Relaxed structures: Cd0.3125Mg0.6875S/Al0.4375Ga0.5625As on Ge(110)

Each layer is strained to the substrate's lattice, and an alloy is one quasirandom cell.

A superlattice of the two layers (Al14As32Cd10Ga18Mg22S32), relaxed in r2SCAN:
128
Lattice="7.9903 0 0 0 11.3 0 0 0 32.3662" pbc="T T T"
Cd 4.028 0.004 0.993
S 2 4.103 1.012
S 5.991 4.082 1.018
Mg 4.006 5.523 1.029
Mg 7.98 5.524 1.048
S 2 9.731 0.978
S 5.99 9.672 1.04
Cd 7.956 11.29 0.957
S 7.989 1.354 3.109
Mg 2.012 2.701 3.055
Mg 5.979 2.707 3.087
S 4.07 6.804 3.098
S 7.922 6.822 3.112
Cd 2.008 8.26 3.061
Mg 5.988 8.284 3.058
S 3.996 1.303 3.193
S 2 4.152 5.024
S 5.993 4.078 5.123
Mg 4.017 5.496 5.144
Mg 7.971 5.495 5.148
S 5.925 9.626 5.101
Mg 4.01 11.134 5.133
Cd 7.966 11.13 5.122
S 2.055 9.687 5.165
S 4.063 1.247 7.118
Cd 2.018 2.74 7.13
Mg 2.001 8.258 7.141
Mg 5.986 8.269 7.139
S 7.932 1.304 7.178
Mg 5.981 2.727 7.152
S 3.996 6.85 7.177
S 7.987 6.861 7.177
S 2.002 9.646 9.14
S 5.987 4.063 9.197
Mg 4.012 5.493 9.213
Mg 7.971 5.492 9.215
S 5.992 9.582 9.199
Cd 4.017 11.169 9.24
Cd 7.972 11.155 9.241
S 2.001 4.127 9.26
Mg 2.009 2.712 11.247
Mg 5.978 2.722 11.242
Cd 2.007 8.253 11.245
Mg 5.988 8.272 11.239
S 3.997 1.298 11.343
S 7.986 1.346 11.289
S 4.07 6.793 11.275
S 7.92 6.807 11.281
S 1.999 4.133 13.218
S 5.922 9.654 13.239
S 5.989 4.064 13.285
Mg 4.01 5.485 13.332
Mg 7.973 5.473 13.322
S 2.051 9.702 13.32
Mg 4 11.14 13.305
Cd 7.967 11.137 13.328
S 4.038 1.236 15.341
Mg 5.971 2.741 15.325
S 3.996 6.919 15.345
S 7.983 6.933 15.34
Mg 5.971 8.375 15.32
S 7.947 1.305 15.417
Cd 2.022 2.836 15.412
Mg 2.012 8.363 15.353
Al 4.005 0.073 17.349
As 6.002 4.351 17.328
As 1.996 10.011 17.325
As 5.994 9.988 17.323
Al 7.981 0.077 17.37
As 1.987 4.427 17.424
Ga 4.024 5.741 17.431
Al 7.962 5.78 17.361
As -0.001 1.573 19.317
As 3.997 1.574 19.3
As 7.989 7.242 19.325
As 3.998 7.255 19.348
Al 1.992 8.666 19.344
Al 1.998 2.984 19.38
Ga 5.994 2.997 19.357
Al 5.999 8.662 19.354
Ga 0 0.172 21.333
Ga 3.996 0.174 21.323
Ga 0 5.814 21.33
Ga 3.997 5.813 21.34
As 1.999 4.398 21.371
As 5.993 4.4 21.359
As 1.999 10.051 21.361
As 5.992 10.055 21.364
As 0.001 1.579 23.34
As 3.995 1.576 23.335
As 0.003 7.224 23.34
As 3.992 7.225 23.345
Ga 2 2.994 23.367
Ga 5.992 2.991 23.357
Al 1.996 8.645 23.361
Ga 5.993 8.636 23.359
Al 3.999 0.162 25.334
Al 7.988 0.161 25.333
Al 0 5.817 25.347
Ga 3.998 5.81 25.348
As 1.995 4.4 25.374
As 5.996 4.398 25.367
As 5.993 10.049 25.368
As 1.998 10.052 25.367
As 0.002 1.572 27.331
As 3.995 1.568 27.339
As 0.002 7.235 27.345
As 3.995 7.236 27.345
Al 2.001 2.987 27.375
Ga 5.992 2.985 27.374
Al 1.998 8.647 27.377
Al 5.994 8.642 27.379
Ga 0.002 0.161 29.326
Ga 3.995 0.158 29.338
As 1.999 4.426 29.365
As 5.993 4.436 29.36
Ga 0.003 5.851 29.365
Ga 3.993 5.851 29.359
As 1.998 10.039 29.403
As 5.994 10.041 29.406
As 3.998 1.572 31.319
As 7.989 1.576 31.303
Ga 1.999 2.944 31.299
Ga 5.993 2.946 31.288
Ga 5.994 8.511 31.333
As 0.014 7.156 31.411
As 3.982 7.159 31.402
Al 1.998 8.56 31.366
